Relaxed crystal structures

BaNiO2 (P212121), relaxed in r2SCAN+U:
{"group": "P2_12_12_1", "cell": {"a": 5.703, "b": 5.88, "c": 7.415}, "sites": [["Ba", "4a", 0.0746, 0.2495, 0.1315], ["Ni", "4a", 0.0244, 0.2672, 0.622], ["O", "4a", 0.1485, 0.0521, 0.8002], ["O", "4a", 0.2372, 0.4121, 0.4505]]}

Ba3NiO4 (R3c), relaxed in r2SCAN+U:
{"group": "R3c", "cell": {"a": 7.859, "c": 16.634}, "sites": [["Ni", "6a", 0, 0, 0.258], ["O", "6a", 0, 0, 0.0019], ["Ba", "18b", 0.5839, -0.0018, 0.2527], ["O", "18b", 0.2362, 0.004, 0.2487]]}

NiTaO4 (P21/c), relaxed in r2SCAN+U:
{"group": "P2_1/c", "cell": {"a": 5.517, "b": 4.723, "c": 5.496, "beta": 115.76}, "sites": [["Ni", "2a", 0, 0, 0], ["Ta", "2d", 0.5, 0, 0.5], ["O", "4e", 0.1496, 0.3114, 0.8399], ["O", "4e", 0.6475, 0.3133, 0.3558]]}

NiTa2O6 (P21/c), relaxed in r2SCAN+U:
{"group": "P2_1/c", "cell": {"a": 7.778, "b": 4.738, "c": 5.583, "beta": 94.69}, "sites": [["Ni", "2a", 0, 0, 0], ["Ta", "4e", 0.3157, 0.0122, 0.3335], ["O", "4e", 0.1082, 0.3032, 0.8139], ["O", "4e", 0.4336, 0.3031, 0.1306], ["O", "4e", 0.7531, 0.2954, 0.4548]]}
